Relaxed surfaces of Ni3N (P6322)

Miller indices refer to the conventional cell with roughly a = 4.6 Å, c = 4.2 Å. A slab's termination, or an adsorbate's site, needn't be the most stable one. Unless it was free, the lattice is the bulk crystal's, which may come from another functional.

A (11-21) slab with O2H added as an adsorbate (1 H, 20 N, 60 Ni and 2 O atoms), relaxed in r2SCAN with the first 41 atoms held:
83
Lattice="7.9218 0 0 0 9.6311 0 0 0 24.0426" pbc="T T F"
N 5.302 8.743 5.95
Ni 5.286 0.717 6.611
Ni 7.857 0.76 6.689
N 6.579 2.051 6.683
Ni 1.295 5.518 6.736
Ni 3.833 5.503 6.692
N 2.553 6.796 6.657
Ni 2.786 0.818 6.771
Ni 6.786 5.563 6.783
Ni 3.906 8.119 6.8
Ni 5.288 3.304 6.916
Ni 1.326 8.116 6.93
Ni 6.618 8.082 6.886
Ni 2.575 3.337 6.981
Ni 7.884 3.319 7.008
N 1.362 0.17 7.639
N 5.305 4.984 7.632
Ni 1.293 1.824 8.591
Ni 3.99 1.832 8.6
Ni 6.621 1.829 8.614
Ni 2.67 6.646 8.6
Ni 5.244 6.649 8.551
Ni 0.015 6.65 8.624
N 6.595 7.933 8.747
N 2.638 3.119 8.75
Ni 1.268 4.396 8.905
Ni 3.976 4.404 8.935
Ni 0.015 9.221 8.916
Ni 2.662 9.188 8.919
Ni 5.266 9.218 8.926
Ni 6.586 4.388 8.953
N 5.304 1.25 9.778
N 1.349 6.061 9.778
Ni 2.666 2.911 10.607
Ni 5.254 2.903 10.643
Ni 7.919 2.885 10.597
Ni 1.289 7.715 10.63
Ni 3.978 7.715 10.588
Ni 6.626 7.719 10.606
N 6.593 4.193 10.789
N 2.633 9.003 10.753
Ni 6.628 0.634 10.927
Ni 1.304 0.672 10.905
Ni 3.958 0.677 10.948
Ni 2.666 5.473 10.931
Ni 5.252 5.473 10.921
Ni 0.016 5.477 10.952
N 1.344 2.322 11.768
N 5.312 7.127 11.764
Ni 1.298 3.967 12.645
Ni 3.946 3.952 12.644
Ni 6.636 3.989 12.637
Ni 0.029 8.81 12.62
Ni 2.612 8.829 12.595
Ni 5.258 8.791 12.658
N 6.587 0.434 12.79
N 2.627 5.261 12.782
Ni 5.251 1.732 12.944
Ni 7.879 1.775 12.87
Ni 3.972 6.539 12.91
Ni 6.649 6.551 12.929
Ni 2.617 1.766 13.004
Ni 1.292 6.548 12.972
N 5.3 3.399 13.836
N 1.378 8.224 13.913
Ni 3.916 0.164 14.503
Ni 6.56 0.183 14.636
Ni 2.625 5.069 14.641
Ni 5.279 5.09 14.557
Ni 7.886 5.069 14.702
Ni 1.226 0.243 14.755
N 2.676 1.428 14.841
Ni 2.827 7.588 14.757
Ni 5.256 7.645 14.82
Ni 7.839 7.631 14.833
Ni 6.639 2.68 14.886
N 6.515 6.385 14.866
Ni 3.941 2.71 14.97
Ni 1.249 2.702 15.097
O 7.766 1.33 15.603
N 1.326 4.379 15.554
O 5.298 2.878 16.353
H 5.324 2.131 16.962

A (11-21) slab with O2H added as an adsorbate (1 H, 20 N, 60 Ni and 2 O atoms), relaxed in r2SCAN with the first 41 atoms held:
83
Lattice="7.9218 0 0 0 9.6311 0 0 0 24.0426" pbc="T T F"
N 5.302 8.743 5.95
Ni 5.286 0.717 6.611
Ni 7.857 0.76 6.689
N 6.579 2.051 6.683
Ni 1.295 5.518 6.736
Ni 3.833 5.503 6.692
N 2.553 6.796 6.657
Ni 2.786 0.818 6.771
Ni 6.786 5.563 6.783
Ni 3.906 8.119 6.8
Ni 5.288 3.304 6.916
Ni 1.326 8.116 6.93
Ni 6.618 8.082 6.886
Ni 2.575 3.337 6.981
Ni 7.884 3.319 7.008
N 1.362 0.17 7.639
N 5.305 4.984 7.632
Ni 1.293 1.824 8.591
Ni 3.99 1.832 8.6
Ni 6.621 1.829 8.614
Ni 2.67 6.646 8.6
Ni 5.244 6.649 8.551
Ni 0.015 6.65 8.624
N 6.595 7.933 8.747
N 2.638 3.119 8.75
Ni 1.268 4.396 8.905
Ni 3.976 4.404 8.935
Ni 0.015 9.221 8.916
Ni 2.662 9.188 8.919
Ni 5.266 9.218 8.926
Ni 6.586 4.388 8.953
N 5.304 1.25 9.778
N 1.349 6.061 9.778
Ni 2.666 2.911 10.607
Ni 5.254 2.903 10.643
Ni 7.919 2.885 10.597
Ni 1.289 7.715 10.63
Ni 3.978 7.715 10.588
Ni 6.626 7.719 10.606
N 6.593 4.193 10.789
N 2.633 9.003 10.753
Ni 1.305 0.667 10.915
Ni 3.96 0.678 10.947
Ni 6.634 0.654 10.931
Ni 2.653 5.477 10.947
Ni 5.248 5.479 10.907
Ni 0.016 5.48 10.956
N 1.341 2.326 11.775
N 5.298 7.129 11.76
Ni 3.966 3.967 12.599
Ni 6.621 4.009 12.619
Ni 0.028 8.802 12.603
Ni 2.645 8.773 12.609
Ni 5.243 8.801 12.623
Ni 1.278 3.978 12.65
N 6.604 0.445 12.791
N 2.621 5.235 12.81
Ni 2.675 1.739 12.925
Ni 3.97 6.562 12.924
Ni 6.636 6.576 12.934
Ni 0.021 1.74 12.952
Ni 5.287 1.756 12.964
Ni 1.288 6.547 12.994
N 5.276 3.406 13.856
N 1.36 8.215 13.89
Ni 3.955 0.24 14.524
Ni 6.535 0.244 14.562
Ni 1.366 0.267 14.603
Ni 5.333 5.078 14.593
Ni 2.73 5.182 14.615
Ni 7.844 5.081 14.706
N 2.683 1.499 14.846
Ni 3.864 2.857 14.845
Ni 5.257 7.693 14.802
Ni 7.805 7.713 14.836
Ni 1.351 2.824 14.929
Ni 6.729 2.823 14.869
N 6.527 6.437 14.859
Ni 2.796 7.658 14.894
N 0.079 3.661 15.722
O 2.833 6.247 16.167
O 1.562 6.367 16.931
H 1.333 5.429 17.05

A (11-21) slab with O2H added as an adsorbate (1 H, 20 N, 60 Ni and 2 O atoms), relaxed in r2SCAN with the first 41 atoms held:
83
Lattice="7.9218 0 0 0 9.6311 0 0 0 24.0426" pbc="T T F"
N 5.302 8.743 5.95
Ni 5.286 0.717 6.611
Ni 7.857 0.76 6.689
N 6.579 2.051 6.683
Ni 1.295 5.518 6.736
Ni 3.833 5.503 6.692
N 2.553 6.796 6.657
Ni 2.786 0.818 6.771
Ni 6.786 5.563 6.783
Ni 3.906 8.119 6.8
Ni 5.288 3.304 6.916
Ni 1.326 8.116 6.93
Ni 6.618 8.082 6.886
Ni 2.575 3.337 6.981
Ni 7.884 3.319 7.008
N 1.362 0.17 7.639
N 5.305 4.984 7.632
Ni 1.293 1.824 8.591
Ni 3.99 1.832 8.6
Ni 6.621 1.829 8.614
Ni 2.67 6.646 8.6
Ni 5.244 6.649 8.551
Ni 0.015 6.65 8.624
N 6.595 7.933 8.747
N 2.638 3.119 8.75
Ni 1.268 4.396 8.905
Ni 3.976 4.404 8.935
Ni 0.015 9.221 8.916
Ni 2.662 9.188 8.919
Ni 5.266 9.218 8.926
Ni 6.586 4.388 8.953
N 5.304 1.25 9.778
N 1.349 6.061 9.778
Ni 2.666 2.911 10.607
Ni 5.254 2.903 10.643
Ni 7.919 2.885 10.597
Ni 1.289 7.715 10.63
Ni 3.978 7.715 10.588
Ni 6.626 7.719 10.606
N 6.593 4.193 10.789
N 2.633 9.003 10.753
Ni 1.29 0.664 10.9
Ni 3.963 0.676 10.948
Ni 2.671 5.477 10.924
Ni 5.258 5.481 10.916
Ni 6.61 0.664 10.959
Ni 0.014 5.483 10.952
N 1.328 2.312 11.77
N 5.312 7.138 11.765
Ni 1.31 3.981 12.606
Ni 3.972 3.987 12.603
Ni 6.648 3.977 12.641
Ni 0.019 8.79 12.603
Ni 2.637 8.813 12.584
Ni 5.246 8.8 12.64
N 6.606 0.432 12.837
N 2.628 5.273 12.781
Ni 2.659 1.74 12.915
Ni 5.27 1.75 12.939
Ni 6.63 6.547 12.942
Ni 3.967 6.554 12.908
Ni 0.017 1.757 12.973
Ni 1.275 6.546 12.977
N 5.321 3.419 13.85
N 1.337 8.212 13.887
Ni 3.94 0.27 14.52
Ni 1.375 0.265 14.583
Ni 2.658 5.135 14.648
Ni 5.275 5.098 14.6
Ni 6.572 0.31 14.657
Ni 7.851 5.096 14.748
Ni 3.904 2.83 14.828
Ni 2.811 7.637 14.751
Ni 5.228 7.672 14.788
Ni 7.806 7.683 14.848
N 2.636 1.534 14.852
Ni 1.347 2.878 14.899
N 6.502 6.417 14.884
Ni 6.599 2.802 14.953
N 1.338 4.479 15.574
O 6.628 0.491 16.459
O 6.996 1.949 16.655
H 6.34 2.198 17.324

A (11-21) slab (20 N and 60 Ni atoms), relaxed in r2SCAN with the first 41 atoms held:
80
Lattice="7.9218 0 0 0 9.6311 0 0 0 24.0426" pbc="T T F"
N 5.302 8.743 5.95
Ni 5.286 0.717 6.611
Ni 7.857 0.76 6.689
N 6.579 2.051 6.683
Ni 1.295 5.518 6.736
Ni 3.833 5.503 6.692
N 2.553 6.796 6.657
Ni 2.786 0.818 6.771
Ni 6.786 5.563 6.783
Ni 3.906 8.119 6.8
Ni 5.288 3.304 6.916
Ni 1.326 8.116 6.93
Ni 6.618 8.082 6.886
Ni 2.575 3.337 6.981
Ni 7.884 3.319 7.008
N 1.362 0.17 7.639
N 5.305 4.984 7.632
Ni 1.293 1.824 8.591
Ni 3.99 1.832 8.6
Ni 6.621 1.829 8.614
Ni 2.67 6.646 8.6
Ni 5.244 6.649 8.551
Ni 0.015 6.65 8.624
N 6.595 7.933 8.747
N 2.638 3.119 8.75
Ni 1.268 4.396 8.905
Ni 3.976 4.404 8.935
Ni 0.015 9.221 8.916
Ni 2.662 9.188 8.919
Ni 5.266 9.218 8.926
Ni 6.586 4.388 8.953
N 5.304 1.25 9.778
N 1.349 6.061 9.778
Ni 2.666 2.911 10.607
Ni 5.254 2.903 10.643
Ni 7.919 2.885 10.597
Ni 1.289 7.715 10.63
Ni 3.978 7.715 10.588
Ni 6.626 7.719 10.606
N 6.593 4.193 10.789
N 2.633 9.003 10.753
Ni 1.302 0.669 10.909
Ni 3.961 0.679 10.947
Ni 6.632 0.655 10.931
Ni 2.658 5.475 10.94
Ni 5.252 5.481 10.908
Ni 0.015 5.482 10.958
N 1.338 2.323 11.774
N 5.306 7.13 11.761
Ni 1.279 3.978 12.646
Ni 3.965 3.978 12.596
Ni 6.616 4.013 12.625
Ni 0.029 8.804 12.607
Ni 2.64 8.801 12.589
Ni 5.243 8.8 12.623
N 6.605 0.442 12.789
N 2.615 5.262 12.803
Ni 2.667 1.746 12.931
Ni 3.974 6.548 12.917
Ni 6.637 6.571 12.941
Ni 0.02 1.741 12.957
Ni 5.288 1.759 12.97
Ni 1.278 6.547 13.002
N 5.273 3.411 13.862
N 1.365 8.211 13.916
Ni 3.96 0.232 14.528
Ni 6.534 0.235 14.559
Ni 1.363 0.261 14.614
Ni 2.675 5.066 14.574
Ni 5.304 5.082 14.618
Ni 3.856 2.849 14.836
Ni 7.866 5.1 14.753
Ni 2.82 7.603 14.772
Ni 5.236 7.677 14.802
Ni 7.802 7.703 14.837
N 2.685 1.479 14.865
Ni 1.352 2.825 14.948
Ni 6.726 2.831 14.873
N 6.513 6.434 14.878
N 0.073 3.656 15.726

A (11-21) slab with H added as an adsorbate (1 H, 20 N and 60 Ni atoms), relaxed in r2SCAN with the first 41 atoms held:
81
Lattice="7.9218 0 0 0 9.6311 0 0 0 24.0426" pbc="T T F"
N 5.302 8.743 5.95
Ni 5.286 0.717 6.611
Ni 7.857 0.76 6.689
N 6.579 2.051 6.683
Ni 1.295 5.518 6.736
Ni 3.833 5.503 6.692
N 2.553 6.796 6.657
Ni 2.786 0.818 6.771
Ni 6.786 5.563 6.783
Ni 3.906 8.119 6.8
Ni 5.288 3.304 6.916
Ni 1.326 8.116 6.93
Ni 6.618 8.082 6.886
Ni 2.575 3.337 6.981
Ni 7.884 3.319 7.008
N 1.362 0.17 7.639
N 5.305 4.984 7.632
Ni 1.293 1.824 8.591
Ni 3.99 1.832 8.6
Ni 6.621 1.829 8.614
Ni 2.67 6.646 8.6
Ni 5.244 6.649 8.551
Ni 0.015 6.65 8.624
N 6.595 7.933 8.747
N 2.638 3.119 8.75
Ni 1.268 4.396 8.905
Ni 3.976 4.404 8.935
Ni 0.015 9.221 8.916
Ni 2.662 9.188 8.919
Ni 5.266 9.218 8.926
Ni 6.586 4.388 8.953
N 5.304 1.25 9.778
N 1.349 6.061 9.778
Ni 2.666 2.911 10.607
Ni 5.254 2.903 10.643
Ni 7.919 2.885 10.597
Ni 1.289 7.715 10.63
Ni 3.978 7.715 10.588
Ni 6.626 7.719 10.606
N 6.593 4.193 10.789
N 2.633 9.003 10.753
Ni 1.304 0.67 10.903
Ni 6.63 0.653 10.929
Ni 2.659 5.473 10.939
Ni 5.25 5.48 10.907
Ni 3.964 0.682 10.957
Ni 0.017 5.481 10.958
N 1.338 2.321 11.774
N 5.303 7.13 11.761
Ni 1.269 3.971 12.646
Ni 3.965 3.971 12.604
Ni 6.624 4.023 12.617
Ni 0.03 8.803 12.602
Ni 2.644 8.799 12.588
Ni 5.245 8.803 12.622
N 6.609 0.443 12.788
N 2.613 5.251 12.798
Ni 2.664 1.749 12.936
Ni 3.97 6.54 12.917
Ni 6.631 6.571 12.94
Ni 0.02 1.741 12.952
Ni 5.302 1.764 12.992
Ni 1.277 6.542 12.985
N 5.271 3.402 13.889
N 1.372 8.2 13.899
Ni 3.964 0.231 14.524
Ni 1.361 0.232 14.622
Ni 6.556 0.24 14.561
Ni 2.632 5.034 14.571
Ni 5.291 5.089 14.611
Ni 7.87 5.14 14.721
Ni 6.749 2.906 14.846
Ni 2.819 7.583 14.762
Ni 5.243 7.676 14.796
Ni 7.812 7.7 14.833
N 2.679 1.475 14.854
Ni 3.84 2.858 14.853
N 6.52 6.427 14.879
Ni 1.35 2.726 14.994
N 0.119 3.702 15.854
H 0.051 3.857 16.858

A (11-21) slab with H added as an adsorbate (1 H, 20 N and 60 Ni atoms), relaxed in r2SCAN with the first 41 atoms held:
81
Lattice="7.9218 0 0 0 9.6311 0 0 0 24.0426" pbc="T T F"
N 5.302 8.743 5.95
Ni 5.286 0.717 6.611
Ni 7.857 0.76 6.689
N 6.579 2.051 6.683
Ni 1.295 5.518 6.736
Ni 3.833 5.503 6.692
N 2.553 6.796 6.657
Ni 2.786 0.818 6.771
Ni 6.786 5.563 6.783
Ni 3.906 8.119 6.8
Ni 5.288 3.304 6.916
Ni 1.326 8.116 6.93
Ni 6.618 8.082 6.886
Ni 2.575 3.337 6.981
Ni 7.884 3.319 7.008
N 1.362 0.17 7.639
N 5.305 4.984 7.632
Ni 1.293 1.824 8.591
Ni 3.99 1.832 8.6
Ni 6.621 1.829 8.614
Ni 2.67 6.646 8.6
Ni 5.244 6.649 8.551
Ni 0.015 6.65 8.624
N 6.595 7.933 8.747
N 2.638 3.119 8.75
Ni 1.268 4.396 8.905
Ni 3.976 4.404 8.935
Ni 0.015 9.221 8.916
Ni 2.662 9.188 8.919
Ni 5.266 9.218 8.926
Ni 6.586 4.388 8.953
N 5.304 1.25 9.778
N 1.349 6.061 9.778
Ni 2.666 2.911 10.607
Ni 5.254 2.903 10.643
Ni 7.919 2.885 10.597
Ni 1.289 7.715 10.63
Ni 3.978 7.715 10.588
Ni 6.626 7.719 10.606
N 6.593 4.193 10.789
N 2.633 9.003 10.753
Ni 1.299 0.669 10.909
Ni 3.962 0.678 10.944
Ni 6.632 0.656 10.93
Ni 2.66 5.474 10.937
Ni 5.255 5.485 10.906
Ni 0.016 5.483 10.965
N 1.34 2.323 11.775
N 5.303 7.137 11.766
Ni 1.281 3.978 12.643
Ni 3.971 3.982 12.588
Ni 6.621 4.008 12.624
Ni 0.019 8.798 12.601
Ni 2.643 8.806 12.583
Ni 5.235 8.8 12.628
N 6.593 0.44 12.786
N 2.623 5.263 12.799
Ni 2.672 1.739 12.933
Ni 3.972 6.553 12.921
Ni 6.634 6.572 12.942
Ni 0.016 1.74 12.952
Ni 5.277 1.749 12.978
Ni 1.29 6.546 13.014
N 5.276 3.405 13.853
N 1.346 8.219 13.891
Ni 3.953 0.226 14.606
Ni 6.556 0.23 14.554
Ni 1.346 0.275 14.588
Ni 2.68 5.066 14.569
Ni 5.31 5.072 14.608
N 2.668 1.502 14.844
Ni 3.854 2.855 14.826
Ni 7.878 5.087 14.752
Ni 2.802 7.652 14.786
Ni 7.809 7.698 14.837
Ni 1.346 2.832 14.949
Ni 6.72 2.82 14.875
N 6.539 6.413 14.861
Ni 5.247 7.652 14.856
H 4.058 8.475 15.613
N 0.061 3.648 15.734
